Relaxed surfaces of MnAuSe2 (P63/mmc)

Miller indices refer to the conventional cell with roughly a = 3.8 Å, c = 15.1 Å. A slab's termination, or an adsorbate's site, needn't be the most stable one. Unless it was free, the lattice is the bulk crystal's, which may come from another functional.

A (10-10) slab (8 Au, 8 Mn and 16 Se atoms, net moment 32 μB), relaxed in r2SCAN with the first 10 atoms held:
32
Lattice="3.7817 0 0 0 15.0983 0 0 0 26.2884" pbc="T T F"
Mn 0 0 11.507
Mn 0 7.549 11.507
Se 1.891 1.37 12.598
Au 1.891 3.775 12.598
Se 1.891 6.179 12.598
Se 0 8.92 13.69
Au 0 11.324 13.69
Se 0 13.728 13.69
Mn 1.891 0 14.782
Mn 1.891 7.549 14.782
Se 0 8.921 7.158
Se 0 13.726 7.158
Au 0 11.324 7.52
Mn 1.891 7.748 8.309
Mn 1.891 14.9 8.309
Se 0 1.337 9.232
Se 0 6.212 9.232
Au 0 3.775 9.377
Se 1.891 8.945 10.569
Se 1.891 13.702 10.569
Au 1.891 11.324 10.702
Au 0 3.775 15.586
Se 0 1.396 15.72
Se 0 6.153 15.72
Au 1.891 11.324 16.911
Se 1.891 8.887 17.057
Se 1.891 13.761 17.057
Mn 0 0.199 17.98
Mn 0 7.351 17.98
Au 1.891 3.775 18.768
Se 1.891 1.372 19.131
Se 1.891 6.177 19.131

A (21-30) slab (18 Au, 18 Mn and 36 Se atoms, net moment 72 μB), relaxed in r2SCAN with the first 24 atoms held:
72
Lattice="10.0054 0 0 0 15.0983 0 0 0 25.008" pbc="T T F"
Se 0 8.92 10.854
Au 0 11.324 10.854
Se 0 13.728 10.854
Mn 2.144 0 11.266
Mn 2.144 7.549 11.266
Se 4.288 1.37 11.679
Au 4.288 3.775 11.679
Se 4.288 6.179 11.679
Se 6.432 8.92 12.091
Au 6.432 11.324 12.091
Se 6.432 13.728 12.091
Mn 8.576 0 12.504
Mn 8.576 7.549 12.504
Se 0.715 1.37 12.917
Au 0.715 3.775 12.917
Se 0.715 6.179 12.917
Se 2.859 8.92 13.329
Au 2.859 11.324 13.329
Se 2.859 13.728 13.329
Mn 5.003 0 13.742
Mn 5.003 7.549 13.742
Se 7.147 1.37 14.154
Au 7.147 3.775 14.154
Se 7.147 6.179 14.154
Se 0.741 8.914 7.177
Se 0.741 13.734 7.177
Au 0.782 11.324 7.627
Mn 2.715 7.554 7.883
Mn 2.715 15.094 7.883
Se 4.766 1.398 8.027
Se 4.766 6.151 8.027
Se 7.123 8.966 8.384
Se 7.123 13.682 8.384
Au 4.497 3.775 8.526
Mn 9.218 7.733 8.787
Mn 9.218 14.915 8.787
Au 7.391 11.324 8.949
Se 1.165 1.387 9.26
Se 1.165 6.162 9.26
Au 1.124 3.775 9.479
Se 3.623 8.95 9.747
Se 3.623 13.697 9.747
Au 3.474 11.324 9.921
Mn 5.721 0.019 9.96
Mn 5.721 7.53 9.96
Au 7.899 3.775 10.206
Se 7.84 1.359 10.292
Se 7.84 6.19 10.292
Se 9.312 8.908 14.716
Se 9.312 13.739 14.716
Au 9.253 11.324 14.802
Mn 1.426 7.568 15.048
Mn 1.426 15.08 15.048
Au 3.673 3.775 15.087
Se 3.524 1.401 15.261
Se 3.524 6.148 15.261
Au 6.023 11.324 15.529
Se 5.982 8.936 15.748
Se 5.982 13.711 15.748
Au 9.761 3.775 16.059
Mn 7.934 0.184 16.221
Mn 7.934 7.366 16.221
Au 2.649 11.324 16.482
Se 0.023 1.417 16.624
Se 0.023 6.133 16.624
Se 2.38 8.947 16.981
Se 2.38 13.701 16.981
Mn 4.432 0.005 17.125
Mn 4.432 7.545 17.125
Au 6.365 3.775 17.381
Se 6.405 1.364 17.831
Se 6.405 6.185 17.831

A (10-11) slab (16 Au, 16 Mn and 32 Se atoms, net moment 64 μB), relaxed in r2SCAN with the first 26 atoms held:
64
Lattice="7.5633 0 0 1.8908 15.4495 0 0 0 27.0824" pbc="T T F"
Se 3.782 0.414 11.698
Se 7.563 0.414 11.698
Au 3.782 10.604 11.674
Au 7.563 10.604 11.674
Mn 1.891 6.683 11.941
Mn 5.673 6.683 11.941
Au 3.782 2.763 12.208
Au 7.563 2.763 12.208
Se 3.782 12.953 12.184
Se 7.563 12.953 12.184
Se 3.782 5.113 12.717
Se 7.563 5.113 12.717
Mn 1.891 14.061 13.541
Mn 5.673 14.061 13.541
Se 1.891 7.56 14.365
Se 5.673 7.56 14.365
Au 1.891 9.909 14.875
Au 5.673 9.909 14.875
Se 3.782 15.169 14.899
Se 7.563 15.169 14.899
Mn 3.782 5.989 15.141
Mn 7.563 5.989 15.141
Au 1.891 2.069 15.408
Au 5.673 2.069 15.408
Se 1.891 12.259 15.384
Se 5.673 12.259 15.384
Mn 7.563 0.188 7.872
Se 1.863 8.774 7.867
Se 5.695 8.855 8.012
Se 2.095 1.134 8.563
Se 5.468 1.137 8.561
Au 1.866 11.019 8.767
Mn 3.778 7.458 8.862
Mn 7.563 7.469 8.895
Se 1.892 13.45 9.049
Au 5.689 11.042 9.106
Se 5.672 13.471 9.084
Au 1.583 3.375 9.349
Au 5.981 3.378 9.344
Se 1.834 5.806 9.503
Se 5.726 5.809 9.499
Mn 3.826 14.705 10.315
Mn 7.519 14.705 10.313
Se 3.774 8.242 11.295
Se 7.571 8.249 11.326
Se 1.898 4.431 15.787
Se 5.665 4.424 15.757
Mn 3.737 13.417 16.767
Mn 7.608 13.417 16.77
Se 3.838 6.867 17.579
Se 7.51 6.864 17.583
Au 4.089 9.297 17.733
Au 7.255 9.294 17.738
Au 7.547 1.63 17.976
Se 1.891 14.65 17.999
Se 5.672 14.672 18.033
Mn 1.894 5.214 18.221
Mn 5.673 5.203 18.187
Au 3.806 1.653 18.315
Se 3.577 11.538 18.519
Se 7.768 11.535 18.521
Se 7.541 3.817 19.071
Se 3.81 3.898 19.215
Mn 5.673 12.485 19.21

A (11-20) slab (12 Au, 12 Mn and 24 Se atoms, net moment 48 μB), relaxed in r2SCAN with the first 16 atoms held:
48
Lattice="6.55 0 0 0 15.0983 0 0 0 23.7342" pbc="T T F"
Mn 0 0 10.922
Se 2.183 1.37 10.922
Au 2.183 3.775 10.922
Se 2.183 6.179 10.922
Mn 0 7.549 10.922
Se 4.367 8.92 10.922
Au 4.367 11.324 10.922
Se 4.367 13.728 10.922
Mn 3.275 0 12.813
Se 5.458 1.37 12.813
Au 5.458 3.775 12.813
Se 5.458 6.179 12.813
Mn 3.275 7.549 12.813
Se 1.092 8.92 12.813
Au 1.092 11.324 12.813
Se 1.092 13.728 12.813
Se 2.025 1.397 7.203
Se 2.025 6.152 7.203
Se 4.525 8.946 7.203
Se 4.525 13.701 7.203
Mn 0 0 7.477
Mn 0 7.549 7.477
Au 1.779 3.775 7.746
Au 4.771 11.324 7.746
Mn 3.275 0 8.956
Mn 3.275 7.549 8.956
Se 5.373 1.406 9.161
Au 5.615 3.775 9.243
Se 5.373 6.143 9.161
Se 1.177 8.956 9.161
Au 0.935 11.324 9.243
Se 1.177 13.692 9.161
Au 2.34 3.775 14.491
Au 4.21 11.324 14.491
Se 2.098 1.406 14.573
Se 2.098 6.143 14.573
Se 4.452 8.956 14.573
Se 4.452 13.692 14.573
Mn 0 0 14.778
Mn 0 7.549 14.778
Au 5.054 3.775 15.988
Au 1.496 11.324 15.988
Mn 3.275 0 16.257
Mn 3.275 7.549 16.257
Se 5.3 1.397 16.531
Se 5.3 6.152 16.531
Se 1.25 8.946 16.531
Se 1.25 13.701 16.531
